Relaxed structures: amorphous SiO2/HfO2 with an oxide layer of 75% Pa and 25% Ta

Each slab has the added oxide between SiO2 below and HfO2 above. Learned potentials melted, quenched and relaxed it. DFT then relaxed only its middle, for up to 12 steps.

A slab (Hf24O116Pa6Si24Ta2), relaxed in r2SCAN:
172
Lattice="10.5 0 0 0 10.5 0 0 0 30" pbc="T T F"
O 10.183 8.895 5.287
O 0.717 1.18 5.51
O 10.373 3.712 5.636
O 9.416 6.224 5.558
O 7.665 4.291 5.908
O 4.187 0.811 6.005
Si 0.645 10.102 5.982
O 5.076 3.48 6.05
Si 9.2 7.764 6.053
O 7.568 8.087 6.107
O 2.205 9.547 6.138
O 2.51 2.918 6.187
Si 9.216 4.729 6.212
Si 0.905 2.618 6.313
O 4.89 8.663 6.46
Si 3.995 2.358 6.579
O 5.842 6.102 6.617
Si 6.223 4.49 6.656
Si 3.746 9.859 6.679
Si 6.169 7.696 6.916
O 10.27 10.38 7.316
O 9.73 7.758 7.588
O 9.373 4.705 7.842
O 0.59 2.769 7.933
O 4.166 2.169 8.199
O 6.368 3.982 8.184
Si 9.988 9.17 8.329
O 3.679 10.112 8.299
O 6.127 0.39 8.481
O 6.428 7.874 8.539
Si 10.389 3.931 8.855
O 0.977 9.071 8.95
Si 4.596 0.791 8.962
O 8.571 9.499 9.007
O 0.957 5.017 9.411
Si 7.405 0.029 9.524
O 8.097 1.46 9.745
Si 6.311 4.253 9.761
O 5.951 5.779 9.802
Si 6.19 7.303 9.994
O 10.001 3.132 10.211
O 4.216 1.081 10.504
O 7.683 3.913 10.53
O 3.09 5.955 10.465
Si 1.3 9.568 10.457
O 1.701 0.632 10.56
O 2.468 3.234 10.592
O 4.815 7.948 10.561
Si 1.959 4.786 10.662
Si 8.595 2.594 10.762
O 5.226 3.67 10.836
O 7.411 7.578 11.012
O 6.846 10.033 10.992
Si 2.801 1.712 11.059
O 2.382 8.559 11.081
Si 3.443 7.372 11.157
O 10.422 9.367 11.271
O 1.31 5.148 12.116
Si 7.185 8.814 12.05
O 8.612 2.031 12.284
Si 5.361 4.205 12.376
O 5.831 5.746 12.587
O 2.839 1.736 12.692
O 3.617 7.098 12.786
Si 10.101 9.037 12.824
O 8.482 9.137 12.941
O 3.873 4.138 13.014
O 5.982 8.36 13.066
O 6.343 3.232 13.18
O 0.114 7.525 13.174
Si 5.17 6.99 13.416
O 0.362 10.135 13.73
Si 3.106 2.916 13.759
Ta 7.844 2.415 14.014
Pa 1.385 6.086 14.013
O 8.909 4.046 14.258
O 1.816 3.659 14.458
O 6.726 1.099 14.89
O 4.989 6.647 14.967
O 3.937 2.444 15.072
O 2.023 7.829 15.076
O 9.303 1.795 15.364
O 7.545 7.204 15.536
O 10.41 6.095 15.71
Pa 0.339 0.192 15.795
O 7.062 3.391 15.859
O 9.527 9.178 15.933
O 2.6 5.544 16.021
O 1.599 1.619 16.321
Pa 9.307 3.92 16.309
Hf 2.606 3.451 16.477
Pa 5.748 1.973 16.605
Pa 6.153 6.702 16.821
Hf 9.244 7.418 16.752
Pa 2.394 7.397 17.06
O 4.41 0.619 17.21
O 4.459 3.813 17.18
O 0.804 3.995 17.25
O 8.125 5.563 17.345
O 4.454 8.159 17.307
O 1.493 9.328 17.256
O 7.629 8.273 17.844
O 8.804 2.991 18.054
O 10.494 7.599 18.402
O 5.946 5.59 18.685
O 6.364 0.437 18.816
O 2.544 5.706 18.812
Hf 4.328 9.817 18.828
O 2.705 3.077 18.894
O 6.109 3.066 18.964
O 9.644 10.49 19.018
O 2.485 0.295 19.09
Hf 0.999 4.263 19.246
O 9.728 5.144 19.188
Hf 4.418 4.251 19.303
Hf 7.746 4.423 19.268
O 2.891 8.323 19.307
Hf 0.888 9.41 19.369
Ta 7.415 9.284 19.464
O 5.758 8.611 19.785
O 0.66 2.645 20.364
Hf 9.548 1.391 20.518
Hf 2.625 1.636 20.515
Hf 6.161 1.673 20.526
O 8.509 8.215 20.495
O 7.999 2.723 20.579
Hf 9.719 6.685 20.555
Hf 2.609 6.793 20.61
O 4.406 0.266 20.778
O 4.387 2.778 20.756
O 0.863 7.983 20.822
O 4.144 5.49 20.914
O 0.858 0.223 21.024
O 7.773 0.194 20.971
O 1.042 5.437 20.976
O 8.02 5.46 20.953
O 2.64 1.379 22.646
O 6.139 1.376 22.647
O 9.646 1.381 22.648
O 2.638 6.628 22.645
O 6.143 6.625 22.643
O 9.65 6.63 22.646
O 2.636 4.101 22.843
O 6.139 4.098 22.84
O 9.64 4.101 22.84
O 6.14 9.348 22.84
O 2.641 9.351 22.846
O 9.642 9.351 22.845
Hf 0.889 5.218 23.129
Hf 4.387 5.213 23.125
Hf 7.888 5.213 23.127
Hf 0.891 10.466 23.133
Hf 4.389 10.465 23.131
Hf 7.889 10.463 23.132
Hf 2.636 2.628 24.232
Hf 6.136 2.627 24.231
Hf 9.639 2.63 24.232
Hf 2.64 7.877 24.232
Hf 6.14 7.875 24.23
Hf 9.643 7.879 24.234
O 0.889 1.337 24.605
O 4.388 1.331 24.605
O 7.885 1.332 24.603
O 0.89 6.584 24.605
O 4.391 6.58 24.598
O 7.89 6.582 24.599
O 0.885 3.779 24.658
O 4.388 3.773 24.653
O 7.888 3.774 24.654
O 0.892 9.027 24.662
O 4.392 9.021 24.657
O 7.888 9.023 24.657

A slab (Hf24O116Pa6Si24Ta2), relaxed in r2SCAN:
172
Lattice="10.5 0 0 0 10.5 0 0 0 30" pbc="T T F"
O 1.71 0.561 5.319
O 2.025 3.406 5.447
O 2.77 6.049 5.709
O 9.518 6.581 5.699
O 8.828 3.955 5.758
O 4.935 7.755 5.822
O 2.35 8.626 5.827
O 10.242 9.147 5.793
Si 1.447 2 6.04
O 10.325 1.927 6.163
Si 1.227 9.735 6.163
O 7.623 1.511 6.268
Si 3.375 7.465 6.278
Si 2.111 4.739 6.423
O 7.717 8.217 6.374
Si 8.882 2.516 6.535
Si 9.522 5.212 6.542
Si 9.323 7.994 6.481
Si 6.15 8.318 6.794
O 0.576 4.932 6.921
O 5.924 9.937 6.886
Si 6.875 0.625 7.434
O 2.175 1.933 7.498
O 3.033 4.495 7.719
O 1.116 10.161 7.752
O 8.635 5.38 7.909
O 3.365 7.484 7.903
O 9.944 7.774 7.988
O 8.842 2.826 8.133
O 5.944 7.46 8.174
O 8.086 10.448 8.279
O 5.98 1.523 8.426
Si 1.67 0.915 8.65
Si 8.258 4.146 8.885
Si 4.543 7.228 8.992
O 6.67 3.954 9.108
Si 3.385 4.444 9.274
O 3.118 0.231 9.379
Si 5.769 2.69 9.522
O 4.239 3.112 9.504
O 4.27 5.76 9.637
Si 9.708 8.012 9.603
O 0.914 1.722 9.802
Si 7.55 10.059 9.782
O 5.925 10.02 9.912
O 8.25 8.635 9.984
O 4.161 8.314 10.133
O 2.063 4.168 10.191
Si 4.301 9.929 10.221
O 8.975 4.103 10.307
O 0.353 8.889 10.371
O 9.655 6.661 10.506
O 8.127 0.74 10.701
Si 1.512 2.805 10.892
O 6.067 2.254 11.05
O 7.12 6.325 11.402
Si 7.3 1.561 11.828
O 2.649 2.109 11.788
Si 9.349 3.718 11.826
Si 8.714 6.407 11.797
O 4.178 10.466 11.781
O 0.329 3.132 11.912
Si 0.468 9.13 12.002
O 1.705 10.126 12.236
O 8.31 2.665 12.438
Si 2.871 0.685 12.501
O 9.325 5.13 12.599
O 9.688 9.925 12.573
O 5.845 8.456 12.741
Si 6.703 7.123 12.813
O 0.619 7.734 12.855
O 6.906 0.522 12.981
O 8.376 7.437 13.072
O 6.074 6.057 13.805
O 3.305 0.828 14.042
Pa 5.265 9.992 14.179
O 5.589 2.805 14.377
Pa 8.837 10.465 14.444
Ta 0.143 7.194 14.695
O 3.878 8.708 14.862
O 7.865 1.776 15.016
Pa 5.047 4.547 14.968
O 10.48 1.262 15.086
O 7.081 9.499 15.118
O 2.983 3.512 15.177
O 9.956 8.741 15.351
O 9.68 5.793 15.52
O 1.71 7.112 15.588
O 7.114 4.403 16.127
O 5.025 0.775 16.163
Pa 3.139 1.917 16.313
O 4.407 6.001 16.278
Hf 3.526 7.693 16.551
Pa 6.861 2.04 16.709
O 8.798 0.231 16.831
O 1.674 0.465 16.937
Ta 10.394 1.531 16.94
O 4.915 3.311 16.927
O 9.04 2.93 17.25
O 1.125 3.033 17.253
Pa 8.535 5.268 17.289
O 8.296 7.369 17.326
O 5.059 8.661 17.355
Hf 8.442 9.138 18.146
O 2.576 7.999 18.365
O 6.791 0.389 18.579
O 6.708 2.949 18.635
O 10.428 5.471 18.628
O 10.434 0.614 18.736
O 3.265 2.815 18.686
O 6.562 5.574 18.671
O 3.253 5.381 18.791
Hf 1.605 4.188 18.907
O 3.374 0.059 18.962
Hf 5.016 4.14 18.966
O 10.096 8.491 19.054
Hf 1.478 9.585 19.135
Hf 5.243 9.564 19.059
O 7.117 8.524 19.497
Hf 3.157 6.871 20.229
Hf 3.329 1.575 20.324
Hf 6.906 1.69 20.308
O 1.311 2.829 20.299
Hf 6.607 6.748 20.294
Hf 10.387 6.796 20.264
O 4.809 7.996 20.268
Hf 10.079 1.677 20.448
O 8.572 2.873 20.401
O 5.038 2.813 20.499
O 1.544 8.106 20.609
O 1.485 5.523 20.715
O 8.528 6.111 20.68
O 1.543 0.298 20.788
O 5.105 0.334 20.797
O 8.502 0.327 20.807
O 4.965 5.502 20.751
O 3.26 1.475 22.44
O 6.76 1.482 22.445
O 10.253 1.478 22.434
O 3.268 6.723 22.435
O 6.775 6.73 22.439
O 10.258 6.724 22.43
O 3.265 4.196 22.636
O 6.764 4.202 22.642
O 10.263 4.196 22.632
O 3.267 9.448 22.627
O 6.765 9.452 22.635
O 10.261 9.451 22.624
Hf 1.512 0.063 22.913
Hf 5.015 0.066 22.926
Hf 8.512 0.07 22.919
Hf 1.514 5.309 22.917
Hf 5.015 5.314 22.924
Hf 8.517 5.317 22.921
Hf 3.26 2.725 24.028
Hf 6.762 2.732 24.032
Hf 10.26 2.726 24.024
Hf 3.266 7.977 24.018
Hf 6.77 7.979 24.024
Hf 10.265 7.978 24.014
O 1.505 1.429 24.389
O 5.007 1.432 24.402
O 8.513 1.437 24.397
O 1.514 6.681 24.384
O 5.02 6.682 24.394
O 8.524 6.686 24.396
O 1.516 9.123 24.439
O 5.015 9.123 24.448
O 8.518 9.129 24.446
O 1.512 3.873 24.451
O 5.009 3.875 24.456
O 8.514 3.88 24.453

A slab (Hf24O116Pa6Si24Ta2), relaxed in r2SCAN:
172
Lattice="10.5 0 0 0 10.5 0 0 0 30" pbc="T T F"
O 8.546 9.016 5.288
O 9.991 1.163 5.485
O 8.214 6.169 5.518
O 1.482 3.083 5.913
O 9.409 3.753 5.931
Si 9.007 10.452 6.04
O 6.736 4.058 6.114
Si 7.879 7.685 6.052
O 2.165 5.665 6.197
O 6.249 7.796 6.207
O 7.59 0.715 6.256
Si 10.462 2.546 6.274
Si 8.198 4.75 6.361
O 4.088 3.887 6.534
O 3.49 7.952 6.5
Si 2.477 4.132 6.682
O 5.176 10.099 6.723
Si 4.969 8.501 6.945
Si 2.273 7.023 7.095
O 0.841 7.789 7.144
Si 5.566 3.624 7.162
Si 6.334 0.602 7.275
O 9.816 9.944 7.365
O 5.664 2.043 7.475
O 8.616 7.689 7.489
O 10.492 2.224 7.857
Si 10.016 8.405 7.866
O 8.33 4.993 7.978
O 2.137 4.033 8.266
O 4.992 8.235 8.534
O 6.987 0.029 8.64
O 5.89 4.426 8.561
O 2.608 6.528 8.62
O 1.653 0.703 9.171
Si 0.287 1.563 9.237
Si 7.31 4.896 9.242
Si 2.036 5.22 9.415
O 10.283 8.241 9.458
O 9.443 0.744 9.627
Si 7.956 0.253 9.888
O 0.61 5.772 9.982
Si 4.336 8.465 10.018
O 7.185 6.2 10.156
O 2.94 9.294 10.153
O 7.887 3.76 10.298
O 0.496 2.695 10.387
Si 2.295 0.233 10.6
O 2.946 4.877 10.707
Si 0.148 7.2 10.678
O 7.136 1.337 10.755
O 4.268 7.09 10.839
O 8.002 9.409 10.775
O 5.367 9.409 10.852
O 3.481 1.163 11.239
Si 7.801 2.62 11.454
O 9.323 6.835 11.537
O 0.967 0.467 11.612
Si 3.798 5.822 11.724
Si 7.785 6.467 11.659
Si 6.707 9.128 11.696
O 1.181 7.828 11.753
Si 0.32 1.999 11.853
O 9.208 2.183 12.154
O 5.072 4.942 12.193
O 6.837 7.632 12.242
O 6.64 2.904 12.593
O 7.621 5.255 12.728
O 1.189 2.683 12.981
O 6.556 10.11 12.96
Pa 4.515 1.055 13.102
Si 6.278 4.427 13.123
O 3.043 6.326 13.063
O 3.068 9.958 13.328
Pa 2.074 8.138 13.744
O 3.58 2.713 14.195
O 0.234 8.059 14.51
O 5.989 4.326 14.681
O 5.327 0.684 14.823
Ta 1.675 2.974 14.847
O 7.769 7.837 14.865
O 4.814 8.386 14.851
Hf 6.559 9.458 14.928
O 10.24 3.305 15.093
O 2.34 4.461 15.69
Hf 4.402 4.149 15.926
O 8.287 10.207 15.856
O 10.145 5.776 15.957
O 2.468 8.365 16.142
O 1.756 1.767 16.225
O 4.276 6.171 16.236
Pa 9.275 7.615 16.181
Pa 8.947 4.066 16.488
O 7.503 2.071 16.634
Ta 4.3 7.94 16.638
O 4.439 2.405 16.923
O 7.833 5.767 16.88
O 6.004 9.164 16.88
Si 8.56 0.848 16.957
O 10.45 9.288 17.026
O 9.91 1.667 17.22
O 5.604 4.427 17.597
Hf 1.202 2.203 18.145
Hf 5.987 2.415 18.07
O 10.434 4.037 18.228
Pa 1.509 8.899 18.244
O 3.744 9.157 18.307
O 0.047 7.051 18.401
O 5.362 7.272 18.434
O 8.185 0.236 18.468
O 2.638 6.913 18.522
O 7.862 3.794 18.611
O 2.46 3.77 18.676
O 7.926 7.494 18.698
O 2.005 0.483 18.786
Hf 6.684 5.639 18.796
O 5.376 0.599 19.021
Hf 1.286 5.462 18.993
Pa 6.467 9.216 18.972
O 10.482 2.017 19.898
O 5.512 2.989 19.883
O 10.395 9.159 19.962
Hf 3.671 0.149 20.096
Hf 9.165 3.719 20.145
Hf 3.949 7.27 20.1
Hf 9.332 7.341 20.147
Hf 3.864 3.837 20.247
O 5.096 5.58 20.189
Hf 9.306 0.403 20.263
O 10.397 5.491 20.433
O 7.891 5.57 20.544
O 2.558 8.949 20.602
O 5.124 8.962 20.552
O 2.945 1.995 20.681
O 8.067 2.015 20.704
O 2.574 5.582 20.654
O 7.946 9.137 20.671
O 3.827 0.281 22.289
O 9.079 0.283 22.298
O 3.826 3.785 22.291
O 9.076 3.786 22.298
O 3.828 7.284 22.29
O 9.079 7.282 22.297
O 1.3 0.288 22.489
O 6.551 0.29 22.489
O 1.298 3.788 22.486
O 6.551 3.789 22.489
O 1.3 7.287 22.488
O 6.552 7.289 22.491
Hf 2.414 2.039 22.774
Hf 7.666 2.039 22.781
Hf 2.415 5.538 22.774
Hf 7.666 5.539 22.783
Hf 2.416 9.038 22.775
Hf 7.667 9.039 22.782
Hf 5.078 0.287 23.875
Hf 10.331 0.287 23.881
Hf 5.079 3.788 23.875
Hf 10.331 3.787 23.88
Hf 5.079 7.288 23.876
Hf 10.331 7.287 23.88
O 3.784 2.036 24.245
O 3.786 5.539 24.246
O 3.785 9.036 24.247
O 0.977 2.039 24.302
O 6.225 2.038 24.302
O 9.035 2.039 24.254
O 0.979 5.537 24.301
O 6.226 5.537 24.303
O 9.036 5.539 24.256
O 0.978 9.039 24.301
O 6.225 9.04 24.302
O 9.037 9.035 24.255

A slab (Hf24O116Pa6Si24Ta2), relaxed in r2SCAN:
172
Lattice="10.5 0 0 0 10.5 0 0 0 30" pbc="T T F"
O 1.194 2.421 5.294
O 9.444 0.815 5.654
O 3.773 2.955 5.719
O 1.853 4.984 5.677
O 1.628 7.661 5.772
O 5.391 8.342 5.928
Si 2.246 3.444 6.012
O 3.962 6.274 5.998
O 7.312 9.922 5.953
O 5.031 0.62 6.068
Si 0.433 1.247 6.116
O 1.341 10.381 6.073
O 9.752 8.802 6.242
Si 2.404 6.354 6.367
O 6.418 5.698 6.499
Si 0.856 8.887 6.51
Si 5.823 9.786 6.542
Si 8.786 10.09 6.505
Si 4.861 2.137 6.626
O 6.269 3.005 6.638
Si 5.295 6.881 6.642
Si 6.443 4.4 7.491
O 0.125 1.775 7.619
O 2.088 3.343 7.611
O 2.34 6.485 7.996
O 1.108 8.76 8.108
O 8.699 10.322 8.121
O 4.353 1.982 8.178
O 5.27 7.155 8.243
O 5.719 9.681 8.17
O 5.158 4.375 8.487
O 7.704 4.504 8.522
Si 0.986 2.712 8.599
Si 1.553 7.498 9.009
Si 5.941 8.342 9.099
O 0.121 3.906 9.246
Si 4.628 3.073 9.346
O 7.521 8.357 9.318
O 0.237 6.647 9.397
Si 8.272 9.785 9.565
O 1.476 1.834 9.879
Si 7.872 4.577 10.155
Si 0.173 5.24 10.166
O 3.405 3.595 10.286
O 2.431 7.902 10.284
O 7.445 0.432 10.362
O 5.594 2.333 10.392
O 9.474 9.268 10.468
O 5.326 7.996 10.55
O 7.995 3.054 10.677
O 6.59 5.447 10.672
O 9.186 5.284 10.792
Si 6.986 1.837 11.056
O 1.541 5.243 11.125
O 4.076 5.891 11.35
Si 5.594 6.55 11.274
Si 1.312 1.583 11.464
Si 3.038 4.586 11.493
O 0.564 0.205 11.731
Si 10.146 9.399 11.898
O 2.74 1.396 12.229
O 0.473 2.784 12.21
O 0.541 8.092 12.163
Pa 2.467 7.483 12.405
O 6.927 1.736 12.651
O 6.099 7.014 12.7
O 3.185 9.377 12.908
O 3.044 4.27 13.048
O 9.269 9.517 13.243
Si 2.873 0.346 13.47
Si 10.35 2.859 13.72
O 1.512 6.325 13.878
O 9.592 1.457 14.061
O 9.103 3.824 14.127
O 4.009 6.836 14.207
Si 5.554 7.407 14.171
O 1.474 0.34 14.357
Hf 7.554 2.348 14.447
O 5.698 8.997 14.473
O 3.848 0.832 14.665
O 0.984 3.193 14.858
Ta 10.051 10.133 14.895
O 6.391 3.759 15.063
Pa 2.536 5.112 15.147
O 6.615 6.605 15.093
O 0.232 8.522 15.555
O 6.265 1.304 15.707
O 3.594 3.373 15.739
O 10.421 5.849 15.962
O 8.572 10.235 15.956
Pa 2.371 1.373 16.302
Pa 5.379 9.998 16.329
O 8.487 2.369 16.465
O 0.372 0.681 16.637
Hf 5.403 3.057 16.634
Pa 9.834 4.016 16.669
O 3.083 9.77 16.703
O 5.072 7.878 16.777
Ta 6.655 6.29 16.938
O 2.481 6.392 16.991
Hf 10.181 7.463 17.134
O 1.513 3.995 17.182
O 7.972 4.989 17.161
O 5.153 5.073 17.216
O 4.206 1.436 17.302
O 8.131 7.671 17.367
Hf 8.963 0.812 17.771
Hf 3.22 8.146 18.009
O 7.084 10.387 17.977
O 1.143 8.266 18.269
O 10.226 2.519 18.389
O 6.082 3.15 18.61
O 10.354 5.819 18.587
O 4.97 9.312 18.692
Hf 1.942 5.199 18.778
O 9.511 9.598 18.849
O 6.275 6.639 18.851
O 3.348 3.944 19.22
Pa 7.267 8.632 19.286
Hf 4.96 5.077 19.377
O 3.45 6.539 19.35
O 8.42 1.467 19.797
O 2.675 9.468 19.795
Hf 0.659 9.318 20.052
Hf 6.836 2.61 20.316
Hf 10.104 2.536 20.383
O 8.418 7.386 20.351
O 8.564 4.028 20.465
Hf 9.59 5.796 20.519
Hf 4.488 9.839 20.546
O 0.701 4.361 20.674
O 0.584 0.794 20.826
O 5.775 0.874 20.83
O 5.906 4.306 20.943
O 0.538 7.576 20.915
O 5.801 8.334 20.876
O 4.553 2.557 22.57
O 9.803 2.558 22.569
O 4.552 6.06 22.569
O 9.802 6.06 22.568
O 4.551 9.557 22.568
O 9.802 9.56 22.567
O 1.831 2.551 22.765
O 7.08 2.552 22.766
O 1.83 6.05 22.765
O 7.081 6.05 22.767
O 1.83 9.551 22.765
O 7.08 9.551 22.764
Hf 0.717 0.801 23.054
Hf 5.967 0.8 23.052
Hf 0.718 4.301 23.053
Hf 5.968 4.302 23.054
Hf 0.718 7.801 23.051
Hf 5.968 7.801 23.053
Hf 3.303 2.55 24.155
Hf 8.554 2.551 24.155
Hf 3.303 6.05 24.154
Hf 8.554 6.051 24.153
Hf 3.304 9.549 24.153
Hf 8.553 9.551 24.154
O 4.599 0.803 24.525
O 9.849 0.806 24.527
O 4.598 4.305 24.526
O 9.849 4.306 24.523
O 4.598 7.805 24.526
O 9.849 7.806 24.524
O 2.158 0.8 24.579
O 7.408 0.801 24.578
O 2.157 4.3 24.579
O 7.408 4.301 24.582
O 2.158 7.8 24.577
O 7.409 7.801 24.578

A slab (Hf24O116Pa6Si24Ta2), relaxed in r2SCAN:
172
Lattice="10.5 0 0 0 10.5 0 0 0 30" pbc="T T F"
O 4.05 3.231 5.293
O 6.595 4.036 5.366
O 1.349 4.02 5.546
O 7.47 6.649 5.556
O 6.12 1.372 5.703
O 5.039 7.69 5.711
O 3.249 5.728 5.776
Si 5.555 2.891 5.878
O 6.96 9.418 5.913
Si 2.902 4.169 6.026
O 9.084 4.483 5.964
Si 7.578 5.099 6.13
Si 6.583 7.89 6.193
O 8.576 0.774 6.384
Si 0.034 3.964 6.53
Si 3.808 7.034 6.54
Si 7.029 0.372 6.639
O 2.605 8.134 6.65
O 0.008 2.388 6.918
O 0.534 10.145 6.882
Si 9.966 0.881 7.194
O 5.448 2.96 7.484
Si 1.488 8.949 7.536
O 2.979 3.756 7.617
O 0.316 5.029 7.722
O 6.995 5.216 7.665
O 6.71 7.757 7.817
O 4.504 6.445 7.914
O 0.514 7.755 8.092
O 6.599 0.377 8.263
Si 4.164 3.02 8.441
Si 6.077 6.374 8.384
O 2.411 9.719 8.621
O 9.461 0.794 8.724
Si 0.559 6.25 8.733
O 3.743 1.508 8.85
Si 6.051 9.762 9.31
O 2.048 6.033 9.419
Si 2.92 0.362 9.666
O 4.564 9.782 9.676
O 1.381 1.071 9.772
O 4.064 4.036 9.757
O 9.828 6.259 9.755
O 6.207 6.345 9.968
Si 10.333 1.027 10.088
Si 2.709 4.818 10.326
O 6.962 8.847 10.256
O 1.433 3.82 10.444
O 9.883 2.393 10.86
Si 6.784 7.392 11.062
O 9.862 10.331 11.098
O 3.156 0.437 11.312
Si 9.658 6.316 11.352
Si 0.293 3.539 11.558
O 8.194 6.919 11.634
O 9.796 4.795 11.877
O 3.009 5.294 11.86
O 0.216 7.264 12.08
O 7.536 0.185 12.33
O 5.823 7.397 12.334
Si 9.161 0.066 12.53
O 2.309 8.892 12.707
Si 3.354 10.148 12.683
O 4.964 9.67 12.79
O 1.054 3.306 12.987
Si 6.269 0.029 13.324
O 9.828 1.258 13.355
O 9.485 9.259 13.463
O 5.78 1.482 13.738
Ta 0.75 8.277 13.665
Pa 2.593 4.88 13.918
O 3.194 0.417 14.078
O 3.569 3.079 14.157
Ta 5.514 7.648 14.22
O 1.472 6.631 14.324
O 4.382 6.2 14.454
O 6.757 9.504 14.496
Si 4.952 2.45 14.737
O 5.882 3.773 14.827
Pa 0.14 2.327 15.026
O 8.832 3.267 15.001
O 7.028 6.942 14.971
O 9.891 7.559 15.185
O 1.37 9.281 15.182
O 0.98 4.319 15.382
Hf 8.489 8.996 15.522
O 4.506 8.541 15.689
Pa 7.42 4.639 15.915
O 9.108 0.389 16.004
O 1.619 1.34 16.12
O 4.596 1.665 16.124
Pa 2.992 10.287 16.187
Hf 0.397 6.224 16.319
O 2.521 5.934 16.545
O 9.19 5.315 16.68
O 6.967 2.461 16.91
O 5.953 5.348 17.227
O 7.927 8.604 17.286
Pa 4.109 6.814 17.389
O 10.392 2.65 17.579
O 2.713 8.634 17.664
Pa 8.539 1.432 17.854
O 0.074 7.395 17.993
Hf 5.241 1.858 18.126
O 3.741 0.485 18.291
O 6.709 0.504 18.637
O 4.863 3.646 18.863
O 9.265 10.245 18.905
Si 0.67 3.002 19.029
O 7.891 6.358 19.04
Hf 8.749 8.019 19.035
O 2.252 3.092 19.069
O 7.74 3.294 19.114
O 2.748 6.569 19.113
O 5.243 6.881 19.132
Hf 1.475 8.166 19.315
Hf 6.518 5.015 19.474
O 10.439 4.292 19.695
O 1.424 10.188 19.732
O 10.37 1.854 19.999
O 5.004 1.513 20.338
Hf 3.38 0.017 20.36
O 10.312 8.367 20.445
O 5.021 9.289 20.474
Hf 6.51 0.016 20.616
Hf 3.659 3.405 20.59
Hf 8.972 3.421 20.722
Hf 10.032 10.372 20.738
Hf 3.959 6.674 20.76
O 7.902 9.056 20.794
O 5.144 5.021 20.943
O 8.053 1.449 21.149
O 2.684 8.427 21.056
O 2.634 1.67 21.243
O 7.768 4.904 21.168
O 2.675 5.093 21.196
O 3.919 3.345 22.803
O 9.169 3.347 22.797
O 3.917 6.843 22.796
O 9.166 6.845 22.791
O 3.922 10.349 22.802
O 9.171 10.35 22.795
O 1.389 3.346 22.997
O 6.638 3.344 22.995
O 1.386 6.846 22.985
O 6.637 6.845 22.985
O 1.392 10.348 22.996
O 6.639 10.345 22.993
Hf 2.506 1.598 23.287
Hf 7.755 1.595 23.28
Hf 2.503 5.098 23.28
Hf 7.753 5.096 23.274
Hf 2.503 8.595 23.278
Hf 7.753 8.595 23.272
Hf 5.167 3.344 24.388
Hf 10.414 3.346 24.386
Hf 5.166 6.843 24.38
Hf 10.414 6.845 24.378
Hf 5.168 10.342 24.387
Hf 10.417 10.345 24.383
O 9.118 8.597 24.748
O 1.06 1.596 24.81
O 3.869 1.598 24.766
O 6.312 1.592 24.806
O 9.117 1.598 24.757
O 1.059 5.098 24.804
O 3.867 5.098 24.758
O 6.311 5.096 24.802
O 9.116 5.101 24.753
O 1.061 8.593 24.802
O 3.869 8.594 24.753
O 6.312 8.591 24.802
